Relaxed crystal structures

MgAgAs (Pnma), relaxed in r2SCAN:
{"group": "Pnma", "cell": {"a": 14.013, "b": 4.072, "c": 7.96}, "sites": [["Mg", "4c", 0.1014, 0.25, 0.0668], ["Mg", "4c", 0.3544, 0.25, 0.2023], ["Ag", "4c", 0.0642, 0.25, 0.4414], ["Ag", "4c", 0.3129, 0.25, 0.8186], ["As", "4c", 0.2608, 0.25, 0.5012], ["As", "4c", 0.5098, 0.25, 0.7274]]}

MgCuSb (Pnma), relaxed in r2SCAN:
{"group": "Pnma", "cell": {"a": 14.49, "b": 4.29, "c": 7.55}, "sites": [["Mg", "4c", 0.1112, 0.25, 0.0613], ["Mg", "4c", 0.3656, 0.25, 0.1268], ["Cu", "4c", 0.0772, 0.25, 0.4135], ["Cu", "4c", 0.3209, 0.25, 0.7783], ["Sb", "4c", 0.2602, 0.25, 0.4432], ["Sb", "4c", 0.5033, 0.25, 0.7563]]}

CaAgAs (Pnma), relaxed in r2SCAN:
{"group": "Pnma", "cell": {"a": 14.626, "b": 4.27, "c": 8.304}, "sites": [["Ca", "4c", 0.106, 0.25, 0.0632], ["Ca", "4c", 0.3577, 0.25, 0.1883], ["Ag", "4c", 0.065, 0.25, 0.437], ["Ag", "4c", 0.3052, 0.25, 0.816], ["As", "4c", 0.2531, 0.25, 0.4983], ["As", "4c", 0.4989, 0.25, 0.7463]]}

CaCuAs (Pnma), relaxed in r2SCAN:
{"group": "Pnma", "cell": {"a": 14.176, "b": 4.175, "c": 7.743}, "sites": [["Ca", "4c", 0.111, 0.25, 0.0572], ["Ca", "4c", 0.3657, 0.25, 0.1648], ["Cu", "4c", 0.069, 0.25, 0.4279], ["Cu", "4c", 0.3001, 0.25, 0.8008], ["As", "4c", 0.2462, 0.25, 0.4755], ["As", "4c", 0.4862, 0.25, 0.7711]]}
